Relaxed surfaces of CsTaO3 (Fd-3m)

Miller indices refer to the conventional cell with roughly a = 10.8 Å. A slab's termination, or an adsorbate's site, needn't be the most stable one. Unless it was free, the lattice is the bulk crystal's, which may come from another functional.

A (531) slab (24 Cs, 72 O and 24 Ta atoms), relaxed in r2SCAN+rVV10 with the first 44 atoms held:
120
Lattice="13.2508 0 0 -2.2085 13.0655 0 0 0 27.3019" pbc="T T F"
O 0.797 12.765 11.644
O 5.828 8.327 11.797
O 0.613 9.872 11.848
O 10.429 5.434 12
Cs 5.521 3.173 12.152
Cs 12.147 3.173 12.152
Ta 4.417 9.706 12.152
Cs 11.042 9.706 12.152
O 0.613 0.913 12.305
O 8.22 9.54 12.457
O 3.006 11.085 12.508
O 8.036 6.647 12.66
O 3.006 2.126 12.965
O 9.631 12.018 13.016
Cs 2.208 4.853 13.067
Ta 8.834 4.853 13.067
O 5.828 10.753 13.118
Ta 1.104 11.386 13.067
Ta 7.73 11.386 13.067
O 1.411 7.58 13.168
O 9.631 3.059 13.473
O -0.797 11.686 13.626
O 9.447 0.166 13.676
O 3.803 8.793 13.829
Ta 0 0 13.981
Cs 6.625 0 13.981
Cs -1.104 6.533 13.981
Cs 5.521 6.533 13.981
O 7.239 4.272 14.134
O 11.84 1.379 14.337
O 1.595 12.9 14.286
O 1.411 10.006 14.489
O 5.214 2.312 14.845
O 9.631 5.485 14.794
O 1.411 1.047 14.946
Ta 3.313 1.68 14.896
Ta 9.938 1.68 14.896
Ta 2.208 8.213 14.896
Cs 8.834 8.213 14.896
O 8.036 10.94 14.997
O 3.006 6.419 15.302
O 8.036 1.981 15.454
O 2.822 3.526 15.505
O 10.429 12.153 15.658
Cs 11.074 4.08 7.239
Cs -0.14 7.923 7.33
Cs 7.51 1.157 7.521
O 0.299 5.147 7.567
Cs 8.676 8.329 7.747
O 6.898 11.534 8.027
O 2.792 4.615 8.287
O 8.483 4.215 8.351
O 10.82 6.584 8.57
Cs 4.321 7.531 9.012
O 5.695 3.908 9.051
Ta 0.919 4.907 9.263
O 1.259 9.085 9.345
Cs 2.386 11.882 9.495
O 1.378 0.73 9.617
Ta 3.76 3.807 9.637
Ta 7.312 4.771 9.595
O 7.172 6.61 9.729
Ta 6.333 11.328 9.749
O 5.319 12.898 9.83
O 7.374 9.419 9.88
Cs 10.18 12.373 9.943
O 12.387 4.906 10.039
O 1.468 6.467 10.073
O 3.853 1.972 10.163
O 4.784 10.293 10.298
O 1.718 3.438 10.373
Ta 11.07 6.472 10.389
O 9.575 7.703 10.685
O 4.015 5.07 10.891
O -0.788 7.566 10.938
Cs 9.248 1.593 11.033
Ta 1.237 8.307 10.991
O 7.58 11.89 11.107
Ta 2.155 1.296 11.151
O 7.984 4.194 11.249
Ta 7.678 8.157 11.261
O 3.092 8.516 11.303
Ta 6.721 3.341 15.748
O 0.516 7.722 15.999
Cs 5.706 9.759 15.978
O 10.426 3.182 16.119
O 5.178 4.666 16.243
O 10.244 0.441 16.333
Cs -0.465 10.761 16.467
Ta 3.343 4.99 16.657
O 2.912 8.94 16.698
Cs -0.072 2.715 16.763
O 7.962 4.411 16.754
O 11.864 5.645 16.833
O 3.493 1.086 16.875
Ta 9.897 4.882 16.857
Ta 8.819 11.803 16.868
O 1.401 5.387 17.292
O 9.294 6.841 17.341
O 9.712 9.806 17.299
Ta 0.047 6.722 17.471
O 6.198 2.353 17.561
O 7.224 11.284 17.749
O 3.998 6.475 17.977
Ta 4.424 2.12 18.12
O 3.469 3.738 18.254
O -1.307 7.949 18.318
Ta 3.018 8.022 18.333
Ta 10.071 8.264 18.269
O 9.696 12.45 18.389
Cs 9.099 1.706 18.57
O 9.987 4.405 18.588
Cs 4.067 11.878 18.585
O 1.257 7.599 18.844
Cs 6.875 5.885 18.973
Cs 1.241 0.166 19.203
O 3.889 9.128 19.443
O 4.372 1.121 19.61
O 9.266 8.381 19.867
Cs 8.135 10.914 20.326

A (100) slab (8 Cs, 24 O and 8 Ta atoms), relaxed in r2SCAN+rVV10:
40
Lattice="7.6504 0 0 0 7.6504 0 0 0 27.1992" pbc="T T F"
O 3.306 1.554 8.243
O 0.519 6.097 8.243
Cs 6.015 1.991 8.884
Cs 5.461 5.659 8.884
O 1.913 3.825 9.061
Ta 2.279 1.982 9.644
Ta 1.546 5.668 9.644
O 1.913 0 10.049
O 0.482 2.398 10.856
O 3.576 2.385 10.893
O 0.249 5.265 10.893
O 3.343 5.252 10.856
O 5.738 3.825 11.546
Ta 7.598 3.661 12.206
Ta 3.877 3.989 12.206
Cs 7.599 0.001 12.27
Cs 3.876 7.649 12.27
O 1.913 3.825 12.713
O 7.073 2.434 13.567
O 4.347 2.49 13.632
O 4.403 5.216 13.567
O 7.129 5.16 13.632
O 5.738 0 14.486
Cs 1.914 1.964 14.929
Cs 1.911 5.687 14.929
Ta 5.574 1.965 14.993
Ta 5.902 5.685 14.993
O 5.738 3.825 15.654
O 4.311 1.431 16.343
O 7.178 1.664 16.306
O 4.298 5.987 16.306
O 7.165 6.22 16.343
O 1.913 0 17.15
Ta 7.581 0.366 17.555
Ta 3.895 7.284 17.555
O 5.738 0 18.139
Cs 3.904 3.548 18.315
Cs 7.572 4.102 18.315
O 0.359 1.394 18.956
O 3.466 6.257 18.956
